Relaxed structures from a DFT study of randomly placed Al atoms on Sc sites in Al3Sc (Pm-3m); 12.0 per 100 lattice sites, or 48% of the Sc sites

They can include metastable forms, forms that only their symmetry keeps from distorting, and reference structures, such as a clean host or a free molecule. Many lattices were held, and may come from another functional. Learned potentials proposed many of the starting structures, and made any amorphous part.

A periodic cell (181 Al and 27 Sc atoms), relaxed in PBEsol with the lattice free:
208
Lattice="-0.0165 8.1259 -12.179 0.0124 12.196 8.1242 16.2756 0.0013 0.0229" pbc="T T T"
Al 2.043 8.113 -10.099
Al 6.082 8.144 -10.14
Al 10.113 8.131 -10.126
Al 14.201 8.12 -10.119
Al 4.069 10.122 -10.103
Al 8.138 10.159 -10.13
Al 12.165 10.221 -10.087
Al 16.239 10.193 -10.098
Al 14.221 6.018 -8.119
Al 2.02 6.073 -8.119
Al 10.156 6.08 -8.127
Al 6.105 6.169 -8.102
Al 4.082 8.119 -8.101
Al 8.117 8.147 -8.116
Sc 12.2 8.124 -8.09
Sc 16.199 8.127 -8.124
Al 2.011 10.153 -8.111
Al 6.124 10.151 -8.107
Al 10.151 10.194 -8.098
Al 14.181 10.228 -8.089
Sc 4.052 12.187 -8.143
Al 8.164 12.202 -8.107
Al 12.15 12.234 -8.068
Al 16.205 12.223 -8.122
Al 6.141 14.234 -8.098
Al 10.135 14.249 -8.076
Al 2.012 12.194 -6.158
Al 12.189 6.024 -6.128
Al 4.08 6.131 -6.075
Al 8.133 6.093 -6.069
Al 16.26 6.059 -6.117
Al 2.049 8.122 -6.115
Al 6.117 8.138 -6.078
Al 10.117 8.126 -6.117
Al 14.218 8.136 -6.089
Al 4.084 10.114 -6.108
Al 8.148 10.183 -6.098
Al 12.172 10.217 -6.067
Al 16.248 10.186 -6.108
Al 6.149 12.198 -6.101
Al 10.16 12.219 -6.062
Al 14.178 12.22 -6.076
Al 8.137 14.225 -6.076
Al 16.254 14.213 -6.115
Al 4.087 14.255 -6.097
Al 12.16 14.252 -6.054
Al 14.173 16.241 -6.065
Al 2.07 16.251 -6.107
Al 6.099 16.258 -6.073
Al 6.159 4.044 -6.025
Al 10.162 16.254 -6.045
Sc 4.044 4.023 -4.059
Sc 0.007 4.061 -4.061
Al 10.143 6.029 -4.051
Al 2.055 6.137 -4.083
Al 4.092 8.124 -4.085
Sc 12.199 8.084 -4.059
Sc 16.211 8.139 -4.053
Al 2.054 10.106 -4.081
Al 6.108 10.156 -4.071
Sc 0.045 12.211 -4.111
Sc 4.027 12.176 -4.099
Al 12.171 12.232 -4.055
Al 6.095 14.209 -4.066
Al 2.068 14.256 -4.076
Sc 0.007 16.232 -4.082
Al 4.087 16.261 -4.071
Al 6.106 18.322 -4.059
Al 8.173 4.023 -4.01
Sc 12.231 4.046 -4.031
Al 6.134 6.075 -4.046
Al 14.239 6.079 -4.044
Sc 8.201 8.144 -3.986
Al 10.188 10.217 -4.046
Al 14.197 10.221 -4.045
Al 8.145 12.189 -4.039
Al 10.171 14.216 -4.042
Al 14.189 14.222 -4.046
Sc 8.121 16.249 -3.963
Al 12.171 16.23 -4.03
Al 14.194 18.234 -4.032
Al 2.069 18.258 -4.047
Al 10.164 18.295 -4.032
Sc 16.252 20.295 -4.028
Al 4.092 6.114 -2.065
Al 6.088 8.125 -2.068
Al 4.077 2.043 -2.024
Al 8.149 2.013 -2.003
Al 16.261 2.043 -1.991
Al 12.191 2.072 -1.957
Al 6.161 4.046 -2.003
Al 10.182 4.045 -1.961
Al 2.036 4.081 -2.034
Al 14.214 4.076 -1.952
Al 8.152 6.014 -2.002
Al 12.2 6.062 -1.969
Al 0.003 6.152 -2.004
Al 2.054 8.148 -2.047
Al 10.182 8.136 -2.014
Al 14.255 8.163 -1.966
Al 4.072 10.139 -2.048
Al 8.138 10.232 -2.007
Al 12.201 10.222 -2.041
Al 16.27 10.189 -1.983
Al 2.033 12.186 -1.993
Al 6.104 12.189 -2.026
Al 10.175 12.208 -2.022
Al 14.224 12.208 -2.036
Al 0.001 14.202 -2.008
Al 4.074 14.225 -2.039
Al 8.133 14.163 -2.005
Al 12.199 14.22 -2.041
Al 2.059 16.24 -2.016
Al 10.218 16.246 -2.002
Al 14.216 16.217 -2.015
Al 6.052 16.252 -2.049
Al 12.185 18.242 -2.018
Al 16.271 18.223 -1.972
Al 4.078 18.293 -2.027
Al 8.132 18.374 -2.009
Sc 4.038 0.05 -0.032
Al 8.135 0.017 0.009
Sc 12.231 0.032 0.036
Al 2.025 2.032 0.023
Al 6.159 2.038 0.02
Al 10.167 2.052 0.048
Al 14.217 2.09 0.047
Al 8.187 4.026 0.043
Sc 0.051 4.074 -0.009
Sc 4.048 4.065 0.032
Al 6.17 6.044 0.015
Al 14.24 6.123 0.049
Al 2.017 6.162 0.009
Sc 4.141 8.094 0.002
Sc 8.154 8.145 -0.018
Sc 12.158 8.129 -0.01
Al 0.005 8.186 0.023
Al 2.031 10.177 -0.008
Al 6.121 10.209 0.016
Al 10.182 10.225 0.032
Al 14.234 10.203 0.009
Al 4.073 12.159 -0.025
Al 8.158 12.213 0.034
Al 12.211 12.199 -0.023
Al 16.264 12.197 0.005
Al 2.024 14.203 -0.011
Al 6.105 14.163 0.009
Al 10.193 14.224 0.014
Al 14.253 14.205 -0.014
Al 12.212 16.22 -0.009
Al 16.259 16.196 -0.005
Sc 4.142 16.257 0.049
Sc 8.092 16.262 -0.028
Al 12.185 4.1 0.089
Al 10.163 6.052 0.052
Al 6.18 4.058 2.042
Al 4.106 10.151 2.048
Al 16.265 10.188 2.018
Al 2.018 12.182 1.988
Al 6.119 12.177 2.034
Al 10.189 12.201 2.028
Al 14.231 12.191 1.995
Al 4.084 14.181 1.997
Al 12.202 14.224 1.977
Al 16.277 14.196 2.007
Al 10.178 16.231 2.022
Al 14.252 16.232 1.999
Al 2.017 16.25 1.983
Al 1.996 4.083 2.08
Al 10.186 4.074 2.078
Al 14.192 4.11 2.072
Al 4.105 6.131 2.078
Al 8.157 6.082 2.056
Al 12.181 6.115 2.108
Al 16.261 6.14 2.052
Al 6.135 8.139 2.09
Al 10.166 8.146 2.114
Al 14.203 8.146 2.069
Al 2.071 8.151 2.053
Al 8.154 10.174 2.077
Al 12.183 10.169 2.059
Al 8.156 14.216 2.065
Al 2.037 6.123 4.062
Al 14.198 6.109 4.083
Al 4.119 8.12 4.081
Al 8.147 8.135 4.117
Al 12.171 8.113 4.114
Sc 16.263 8.17 4.091
Al 2.078 10.125 4.058
Al 6.117 10.145 4.086
Al 14.188 10.12 4.09
Al 10.176 10.153 4.101
Sc 4.032 12.218 4.079
Al 8.143 12.172 4.067
Sc 12.25 12.237 4.104
Al 2.019 14.217 4.05
Al 6.163 14.195 4.071
Al 10.134 14.215 4.072
Al 14.252 14.242 4.088
Sc 16.255 12.183 4.151
Al 4.104 10.122 6.102
Al 12.182 10.117 6.13
Al 16.272 10.137 6.126
Al 8.152 10.178 6.114
Al 2.045 12.189 6.107
Al 6.164 12.181 6.086
Al 10.133 12.186 6.118
Al 14.226 12.193 6.139

A periodic cell (181 Al and 27 Sc atoms), relaxed in PBEsol with the lattice free:
208
Lattice="-12.1901 -8.1327 -4.0723 -8.1186 4.0644 12.1963 -4.0597 12.1855 -8.1287" pbc="T T T"
Al -12.182 6.117 -10.166
Al -14.213 4.057 -10.118
Al -14.212 -2.006 -8.138
Al -14.218 2.04 -8.136
Al -16.237 4.03 -8.137
Al -12.188 4.073 -8.145
Al -14.213 6.065 -8.137
Al -10.169 6.073 -8.14
Al -12.185 8.103 -8.145
Al -8.157 8.097 -8.123
Al -6.142 10.148 -8.129
Al -14.214 0.015 -6.153
Al -18.254 4.029 -6.16
Al -12.187 -2.008 -6.146
Al -10.177 0.011 -6.087
Al -16.217 2.033 -6.136
Al -8.165 2.004 -6.099
Al -12.178 2.061 -6.111
Al -14.209 4.068 -6.115
Al -10.163 4.058 -6.119
Al -16.23 6.045 -6.128
Al -12.175 6.094 -6.108
Al -8.152 6.077 -6.124
Al -14.166 8.113 -6.108
Al -10.145 8.107 -6.09
Al -6.115 8.122 -6.095
Al -8.135 10.132 -6.112
Al -4.058 10.156 -6.079
Al -6.103 12.15 -6.118
Al -14.223 -2.016 -4.075
Al -10.135 -2.049 -4.058
Sc -16.249 -0.001 -4.073
Sc -12.217 -0.019 -4.058
Al -8.157 -0.018 -4.057
Al -18.255 2.015 -4.065
Al -10.173 2.029 -4.067
Al -6.141 1.975 -4.069
Al -14.174 2.067 -4.081
Sc -4.111 4.017 -4.091
Al -12.16 4.102 -4.101
Al -18.267 6.076 -4.07
Al -14.169 6.122 -4.091
Al -10.128 6.111 -4.069
Al -6.093 6.14 -4.072
Sc -16.309 8.142 -4.113
Al -12.127 8.112 -4.07
Al -8.11 8.112 -4.095
Al -4.047 8.155 -4.085
Al -14.165 10.089 -4.084
Al -10.112 10.137 -4.078
Al -6.043 10.142 -4.089
Al -8.081 12.132 -4.095
Sc -12.248 -4.069 -4.028
Sc -16.247 4.046 -4.018
Sc -8.103 4.038 -4.03
Al -8.131 -2.06 -2.067
Al -12.183 2.061 -2.063
Al -14.155 4.087 -2.064
Al -2.006 4.07 -2.091
Al -12.161 6.117 -2.063
Al -4.07 6.118 -2.087
Al -14.194 8.114 -2.055
Al -10.137 8.124 -2.052
Al -6.079 8.119 -2.084
Al -8.112 10.132 -2.091
Al -10.118 12.147 -2.059
Al -8.111 14.15 -2.065
Al -12.189 -6.148 -2.004
Al -14.244 -4.082 -2.011
Al -10.118 -4.07 -2.031
Al -6.115 -4.072 -2.04
Al -16.258 -2.014 -1.99
Al -12.19 -2.013 -2.006
Al -18.227 -0.008 -1.971
Al -14.216 0.009 -1.984
Al -10.155 -0.02 -2.021
Al -6.117 -0.041 -2.017
Al -16.215 1.992 -1.984
Al -8.136 1.966 -2.021
Al -4.066 1.979 -1.99
Al -6.115 4.047 -2
Al -18.288 4.063 -1.973
Al -10.172 4.064 -2.037
Al -20.301 6.052 -2.015
Al -16.224 6.146 -2.016
Al -8.118 6.09 -2.022
Al -18.249 8.134 -1.99
Al -16.254 10.104 -1.993
Al -12.161 10.113 -2.047
Sc -20.363 8.122 -0.05
Al -12.186 8.122 -0.053
Al -14.208 -6.177 -0.022
Sc -16.266 -4.092 0.017
Sc -12.222 -4.061 -0.007
Al -6.116 -2.059 -0.006
Al -14.229 -1.984 0.014
Al -10.135 -2.035 -0.004
Al -8.128 -0.051 -0.014
Al -12.178 0.014 -0.018
Al -4.124 -0.049 0.034
Al -18.254 2.02 0.028
Al -14.197 1.991 0.013
Al -10.152 2.001 -0.015
Al -6.109 1.976 0.003
Al -2.08 1.964 0.001
Al -8.152 4.008 -0.026
Al -20.289 4.068 0.029
Sc -16.203 4.083 -0.028
Sc -12.224 4.062 0.032
Sc -4.028 4.097 -0.012
Al -22.317 6.041 0.004
Al -18.261 6.119 0.015
Al -10.155 6.091 -0.018
Al -6.125 6.052 0
Al -14.201 6.162 0.001
Al -16.219 8.127 0.046
Sc -8.072 8.138 0.03
Al -18.275 10.15 -0.003
Al -14.197 10.125 0.012
Al -10.175 10.137 -0.018
Al -12.167 12.137 0.007
Sc -8.062 12.166 0.007
Al -10.157 14.159 -0.003
Al -16.211 0.018 0.065
Al -14.235 -4.069 2.004
Al -8.106 -2.066 2.013
Al -12.177 -1.987 1.995
Al -18.256 0.027 2.033
Al -10.137 -0.019 1.968
Al -6.094 -0.029 2.024
Al -12.182 2.003 2.022
Al -8.109 1.988 1.968
Al -4.076 1.969 2.02
Al -20.297 2.07 2.041
Al -6.099 4.042 1.999
Al -18.3 4.086 2.045
Al -10.134 4.053 1.983
Al -8.112 6.048 1.989
Al -20.299 6.097 2.041
Al -12.194 6.149 2
Al -18.287 8.131 2.022
Al -14.22 8.134 2.033
Al -10.197 8.132 1.972
Al -16.264 10.149 2.049
Al -12.192 10.133 1.993
Al -14.235 12.162 2.035
Al -10.144 12.168 2.03
Al -12.187 14.163 2.013
Al -16.254 -1.975 2.06
Al -14.223 0.021 2.063
Al -16.259 2.052 2.078
Al -22.322 4.074 2.053
Al -14.271 4.083 2.086
Al -16.261 6.111 2.072
Al -8.113 10.191 2.069
Sc -16.224 -4.092 4.047
Al -20.262 0.068 4.041
Al -6.05 1.954 4.048
Sc -8.169 8.123 4.026
Al -18.269 -1.961 4.055
Al -14.259 -1.959 4.072
Sc -12.113 -0.007 4.103
Sc -8.155 0.006 4.073
Al -16.277 0.065 4.07
Al -14.272 2.049 4.077
Al -10.135 2.024 4.056
Al -18.315 2.091 4.065
Sc -8.113 4.047 4.06
Al -20.319 4.103 4.072
Al -16.318 4.084 4.103
Sc -12.144 4.06 4.065
Al -18.315 6.105 4.066
Al -14.274 6.103 4.069
Al -10.14 6.092 4.065
Al -6.058 6.131 4.072
Al -16.302 8.111 4.052
Sc -12.14 8.129 4.119
Al -14.274 10.141 4.063
Al -10.128 10.202 4.077
Sc -12.183 12.177 4.062
Al -18.273 -4.073 6.058
Al -20.31 -1.982 6.061
Al -16.257 -1.97 6.079
Al -18.273 0.037 6.094
Al -14.269 0.015 6.084
Al -10.101 -0.029 6.15
Al -12.192 2.037 6.095
Al -8.1 1.99 6.123
Al -16.269 2.057 6.116
Al -14.279 4.064 6.09
Al -10.128 4.066 6.11
Al -6.081 4.055 6.108
Al -12.187 6.085 6.089
Al -8.099 6.139 6.12
Al -14.283 8.125 6.06
Al -12.201 10.204 6.136
Al -10.103 8.144 6.15
Sc -20.258 -4.063 8.088
Al -18.259 -1.975 8.137
Al -16.221 0.013 8.118
Sc -12.189 0.021 8.083
Al -14.256 2.037 8.134
Al -10.127 1.994 8.144
Sc -12.178 4.066 8.103
Sc -8.102 4.053 8.144
Al -10.112 6.131 8.144
Al -12.21 2.014 10.21
Al -10.195 4.035 10.207

A periodic cell (181 Al and 27 Sc atoms), relaxed in PBEsol with the lattice free:
208
Lattice="-4.0601 12.2312 0.0045 0.0014 -0.0056 -16.2371 -16.2158 -4.0689 -0.0001" pbc="T T T"
Al -10.131 -2.033 -16.204
Al -12.138 -0.002 -16.207
Al -8.1 -0.004 -16.18
Al -4.052 0.021 -16.213
Al -14.119 2.039 -16.212
Al -10.126 2.004 -16.189
Al -6.093 2.02 -16.214
Al -8.102 4.011 -16.184
Al -12.119 4.057 -16.185
Al -10.113 6.048 -16.197
Al -6.086 6.044 -16.229
Al -14.183 6.109 -16.211
Sc -4.052 8.149 -16.191
Al -16.247 8.208 -16.214
Al -10.132 10.228 -16.194
Al -6.092 10.237 -16.229
Al -16.216 6.17 -14.252
Al -16.237 -2.036 -14.213
Al -12.153 -2.022 -14.243
Al -14.182 -0.01 -14.192
Al -10.102 -0.017 -14.197
Al -6.074 -0.004 -14.211
Al -2.026 0.028 -14.23
Al -16.222 2.007 -14.157
Al -12.14 2.035 -14.183
Al -8.105 1.998 -14.174
Al -4.061 2.055 -14.23
Al -10.109 4.041 -14.201
Al -6.089 4.046 -14.214
Al -18.254 4.1 -14.21
Al -14.128 4.081 -14.204
Al -2.07 4.052 -14.22
Al -12.134 6.106 -14.203
Al -8.109 6.059 -14.188
Al -4.078 6.051 -14.223
Al -10.133 8.142 -14.157
Al -6.136 8.145 -14.176
Al -18.285 8.202 -14.221
Al -14.173 8.158 -14.219
Al -12.14 10.182 -14.174
Al -8.117 10.194 -14.194
Al -4.09 10.266 -14.205
Al -10.067 -2.064 -12.196
Al -14.259 -2.028 -12.185
Al -16.256 -0.021 -12.194
Al -8.058 -0.013 -12.169
Sc -4.054 -0.001 -12.163
Al -0.07 0.012 -12.179
Al -14.185 2.047 -12.189
Al -10.103 2.043 -12.186
Al -6.093 2.052 -12.189
Al -2.047 2.071 -12.202
Al -8.106 4.035 -12.22
Sc -16.262 4.147 -12.187
Al -12.121 4.093 -12.206
Al -4.071 4.08 -12.208
Al -14.134 6.132 -12.196
Al -10.119 6.093 -12.196
Al -6.102 6.081 -12.193
Al -2.046 6.08 -12.186
Al -18.309 6.177 -12.178
Al -12.142 8.148 -12.185
Al -8.124 8.103 -12.167
Sc -4.044 8.161 -12.235
Al -10.121 10.158 -12.18
Al -6.118 10.175 -12.181
Sc -12.13 -0.045 -12.132
Sc -16.241 8.161 -12.146
Al -14.259 0.001 -10.2
Al -16.253 2.034 -10.204
Al -8.09 2.023 -10.159
Al -4.056 2.045 -10.171
Al -12.154 2.068 -10.211
Al -14.146 4.088 -10.21
Al -10.1 4.065 -10.209
Al -6.089 4.066 -10.202
Al -2.056 4.075 -10.193
Al -12.139 6.136 -10.176
Al -8.105 6.084 -10.212
Al -4.066 6.138 -10.153
Al -14.135 8.15 -10.161
Al -10.144 8.147 -10.184
Al -6.08 8.149 -10.159
Al -12.124 10.18 -10.171
Al -8.115 10.161 -10.158
Al -16.262 -2.053 -10.14
Al -12.173 -2.048 -10.146
Al -10.067 -0.001 -10.142
Al -6.078 -0.002 -10.144
Al -2.027 0 -10.128
Al -18.307 4.101 -10.126
Al -16.226 6.139 -10.14
Al -18.326 8.167 -10.118
Al -4.092 10.211 -10.131
Al -8.069 -0.034 -8.175
Al -10.075 1.996 -8.152
Al -12.139 8.187 -8.168
Al -10.132 10.195 -8.151
Al -14.267 -2.071 -8.115
Al -10.081 -2.016 -8.144
Sc -12.224 -0.003 -8.142
Al -4.055 0.008 -8.134
Al -0.037 -0.012 -8.113
Sc -16.242 0.062 -8.113
Al -14.207 2.044 -8.137
Al -6.088 2.005 -8.138
Al -2.027 2.009 -8.115
Sc -12.148 4.029 -8.108
Sc -16.225 4.085 -8.134
Sc -8.095 4.139 -8.069
Sc -4.065 4.063 -8.142
Al -18.3 6.148 -8.112
Al -10.178 6.141 -8.149
Al -6.035 6.149 -8.122
Al -14.139 6.152 -8.14
Al -2.09 6.155 -8.108
Sc -8.104 8.103 -8.111
Sc -16.201 8.177 -8.12
Al -4.087 8.197 -8.095
Al -6.104 10.207 -8.121
Al -10.087 -0.014 -6.154
Al -16.261 -2.071 -6.079
Al -12.167 -2.034 -6.1
Al -8.089 -2.028 -6.145
Al -6.09 -0.001 -6.146
Al -2.033 -0.004 -6.101
Al -12.168 2.019 -6.094
Al -8.083 1.985 -6.141
Al -4.043 2.062 -6.056
Al -18.278 4.103 -6.075
Al -14.198 4.084 -6.095
Al -10.138 4.073 -6.109
Al -6.013 4.079 -6.055
Al -16.22 6.124 -6.1
Al -8.101 6.14 -6.065
Al -12.16 6.163 -6.128
Al -4.038 6.157 -6.061
Al -18.307 8.165 -6.085
Al -14.137 8.17 -6.126
Al -10.17 8.167 -6.124
Al -6.055 8.17 -6.072
Al -8.109 10.202 -6.132
Al -4.076 10.195 -6.079
Al -14.246 -0.008 -6.049
Al -16.249 2.033 -6.033
Al -2.052 4.072 -6.033
Al -10.117 -2.029 -4.054
Sc -12.109 0.004 -4.091
Sc -4.097 -0.042 -4.071
Al -0.046 -0.007 -4.055
Al -18.247 2.058 -4.053
Sc -12.156 4.073 -4.088
Sc -8.136 4.051 -4.112
Sc -16.179 8.152 -4.091
Al -4.028 8.177 -4.069
Al -6.048 10.184 -4.053
Al -14.232 -2.041 -4.044
Al -16.255 -0.05 -4.033
Sc -8.107 0.013 -4.031
Al -14.211 1.995 -4.047
Al -10.126 2.03 -4.05
Al -2.05 2.041 -4.041
Al -6.034 2.084 -4.044
Sc -16.176 4.126 -4.034
Al -4.023 4.121 -4.015
Al -18.289 6.136 -4.05
Al -14.171 6.128 -4.039
Al -10.138 6.105 -4.043
Al -6.038 6.122 -4.036
Sc -12.155 8.168 -3.992
Sc -8.151 8.171 -4.026
Al -10.159 10.208 -4.046
Al -16.218 2.006 -2.073
Al -18.29 4.107 -2.065
Al -6.036 8.15 -2.051
Al -16.229 -2.047 -2.04
Al -12.167 -2.011 -1.984
Al -8.097 -1.986 -1.964
Al -14.166 -0.005 -2.025
Al -10.123 0.008 -1.956
Al -6.088 0.022 -1.96
Al -2.027 0.021 -2.015
Al -12.149 2.038 -1.978
Al -8.106 2.032 -1.957
Al -4.047 2.068 -2.028
Al -10.119 4.045 -1.964
Al -14.142 4.066 -1.97
Al -6.076 4.063 -2.003
Al -2.057 4.057 -2.027
Al -8.093 6.045 -1.992
Al -12.147 6.059 -1.969
Al -4.066 6.116 -2.037
Al -16.229 6.167 -1.978
Al -10.127 8.148 -1.992
Al -18.269 8.196 -2.02
Al -8.105 10.231 -1.986
Al -4.067 10.208 -2.048
Al -14.234 8.168 -1.946
Al -16.224 -4.021 -0.009
Al -14.169 -1.999 -0.001
Sc -16.213 0.06 -0.005
Al -2.04 2.04 -0.001
Sc -16.274 4.034 0
Al -4.083 4.062 -0.01
Al -2.091 6.063 -0.006
Al -18.258 6.199 -0.01
Sc -12.11 8.149 -0.022
Sc -8.102 8.135 -0.011

A periodic cell (156 Al and 52 Sc atoms), relaxed in PBEsol with the lattice free:
208
Lattice="-0.0012 8.1562 -12.2301 0.0001 12.2323 8.1521 16.3054 -0.0007 0.0012" pbc="T T T"
Al 2.038 8.157 -10.192
Al 6.114 8.156 -10.191
Al 10.19 8.156 -10.191
Al 14.267 8.156 -10.191
Al -0.002 10.194 -10.193
Al 4.074 10.194 -10.192
Al 8.151 10.194 -10.192
Al 12.227 10.193 -10.192
Al 2.038 6.117 -8.153
Al 6.114 6.117 -8.152
Al 10.191 6.117 -8.152
Al 14.267 6.117 -8.152
Sc -0.001 8.156 -8.154
Sc 4.075 8.155 -8.154
Sc 8.152 8.155 -8.153
Sc 12.228 8.155 -8.153
Al 2.038 10.195 -8.153
Al 6.114 10.195 -8.153
Al 10.19 10.195 -8.152
Al 14.267 10.195 -8.152
Sc -0.001 12.233 -8.154
Sc 4.075 12.233 -8.154
Sc 8.152 12.233 -8.153
Sc 12.228 12.233 -8.153
Al 2.038 4.079 -6.115
Al 6.114 4.079 -6.115
Al 10.191 4.078 -6.114
Al 14.267 4.078 -6.114
Al -0.002 6.116 -6.116
Al 4.075 6.116 -6.116
Al 8.151 6.116 -6.115
Al 12.227 6.116 -6.115
Al 2.038 8.156 -6.115
Al 6.114 8.156 -6.115
Al 10.191 8.156 -6.115
Al 14.267 8.156 -6.115
Al -0.002 10.194 -6.116
Al 4.074 10.193 -6.116
Al 8.151 10.193 -6.116
Al 12.227 10.193 -6.115
Al 2.038 12.234 -6.116
Al 6.114 12.234 -6.115
Al 10.19 12.234 -6.115
Al 14.267 12.234 -6.115
Al -0.002 14.271 -6.116
Al 4.074 14.271 -6.116
Al 8.15 14.271 -6.115
Al 12.227 14.271 -6.115
Al 2.037 16.312 -6.116
Al 6.114 16.311 -6.115
Al 10.19 16.311 -6.115
Al 14.266 16.311 -6.115
Sc 0 4.078 -4.077
Sc 4.076 4.077 -4.077
Sc 8.152 4.077 -4.076
Sc 12.229 4.077 -4.076
Al 2.038 6.117 -4.076
Al 6.115 6.117 -4.076
Al 10.191 6.117 -4.075
Al 14.267 6.117 -4.075
Sc -0.001 8.155 -4.078
Sc 4.076 8.155 -4.077
Sc 8.152 8.155 -4.077
Sc 12.228 8.155 -4.077
Al 2.038 10.195 -4.077
Al 6.114 10.195 -4.076
Al 10.191 10.195 -4.076
Al 14.267 10.194 -4.075
Sc -0.001 12.233 -4.078
Sc 4.076 12.233 -4.077
Sc 8.152 12.233 -4.077
Sc 12.228 12.232 -4.077
Al 2.038 14.272 -4.077
Al 6.114 14.272 -4.076
Al 10.19 14.272 -4.076
Al 14.267 14.272 -4.076
Sc -0.001 16.31 -4.078
Sc 4.075 16.31 -4.078
Sc 8.152 16.31 -4.077
Sc 12.228 16.31 -4.077
Al 6.114 18.35 -4.076
Al 10.19 18.35 -4.076
Al 14.267 18.349 -4.076
Al 2.038 18.35 -4.077
Al -0.001 2.038 -2.039
Al 4.075 2.038 -2.039
Al 8.152 2.038 -2.038
Al 12.228 2.038 -2.038
Al 2.038 4.079 -2.038
Al 6.115 4.078 -2.038
Al 10.191 4.078 -2.038
Al 14.267 4.078 -2.038
Al -0.001 6.116 -2.039
Al 4.075 6.115 -2.039
Al 8.151 6.115 -2.039
Al 12.228 6.115 -2.039
Al 2.038 8.156 -2.039
Al 6.115 8.156 -2.039
Al 10.191 8.156 -2.038
Al 14.267 8.156 -2.038
Al -0.002 10.193 -2.04
Al 4.075 10.193 -2.039
Al 8.151 10.193 -2.039
Al 12.228 10.193 -2.039
Al 2.038 12.234 -2.039
Al 6.114 12.233 -2.039
Al 10.191 12.233 -2.038
Al 14.267 12.233 -2.038
Al -0.002 14.271 -2.04
Al 4.074 14.271 -2.04
Al 8.151 14.271 -2.039
Al 12.227 14.27 -2.039
Al 2.038 16.311 -2.039
Al 6.114 16.311 -2.039
Al 10.19 16.311 -2.038
Al 14.267 16.311 -2.038
Al -0.002 18.349 -2.04
Al 4.074 18.348 -2.04
Al 8.151 18.348 -2.039
Al 12.227 18.348 -2.039
Sc 0 0 0
Sc 4.076 0 0
Sc 8.153 -0.001 0
Sc 12.229 -0.001 0.001
Al 2.039 2.039 0.001
Al 6.115 2.039 0.001
Al 10.191 2.039 0.002
Al 14.268 2.039 0.002
Sc 0 4.077 -0.001
Sc 4.076 4.077 0
Sc 8.153 4.077 0
Sc 12.229 4.077 0
Al 2.039 6.117 0
Al 6.115 6.117 0.001
Al 10.191 6.117 0.001
Al 14.268 6.116 0.001
Sc 0 8.155 -0.001
Sc 4.076 8.155 -0.001
Sc 8.152 8.155 0
Sc 12.229 8.155 0
Al 2.038 10.194 0
Al 6.115 10.194 0.001
Al 10.191 10.194 0.001
Al 14.268 10.194 0.001
Sc 0 12.232 -0.001
Sc 4.076 12.232 -0.001
Sc 8.152 12.232 0
Sc 12.229 12.232 0
Al 2.038 14.272 0
Al 6.114 14.272 0.001
Al 10.191 14.272 0.001
Al 14.267 14.272 0.001
Sc -0.001 16.31 -0.001
Sc 4.076 16.31 -0.001
Sc 8.152 16.31 -0.001
Sc 12.228 16.31 0
Al 2.039 4.078 2.038
Al 6.115 4.078 2.038
Al 10.191 4.078 2.039
Al 14.268 4.078 2.039
Al -0.001 6.116 2.037
Al 4.075 6.115 2.037
Al 8.152 6.115 2.038
Al 12.228 6.115 2.038
Al 2.039 8.156 2.038
Al 6.115 8.156 2.038
Al 10.191 8.155 2.039
Al 14.268 8.155 2.039
Al -0.001 10.193 2.037
Al 4.075 10.193 2.037
Al 8.151 10.193 2.038
Al 12.228 10.193 2.038
Al 2.038 12.233 2.038
Al 6.115 12.233 2.038
Al 10.191 12.233 2.038
Al 14.267 12.233 2.038
Al -0.002 14.271 2.037
Al 4.075 14.27 2.037
Al 8.151 14.27 2.037
Al 12.228 14.27 2.037
Al 2.039 6.117 4.077
Al 6.115 6.116 4.078
Al 10.191 6.116 4.078
Al 14.268 6.116 4.078
Sc 0 8.155 4.076
Sc 4.076 8.154 4.076
Sc 8.153 8.154 4.077
Sc 12.229 8.154 4.077
Al 2.039 10.194 4.077
Al 6.115 10.194 4.077
Al 10.191 10.194 4.077
Al 14.268 10.194 4.078
Sc 0 12.232 4.075
Sc 4.076 12.232 4.076
Sc 8.153 12.232 4.076
Sc 12.229 12.232 4.076
Al 2.038 14.272 4.077
Al 6.115 14.272 4.077
Al 10.191 14.272 4.077
Al 14.267 14.271 4.077
Al -0.001 10.193 6.113
Al 4.075 10.193 6.114
Al 8.152 10.192 6.114
Al 12.228 10.192 6.114
Al 2.038 12.233 6.114
Al 6.115 12.233 6.114
Al 10.191 12.233 6.115
Al 14.268 12.233 6.115
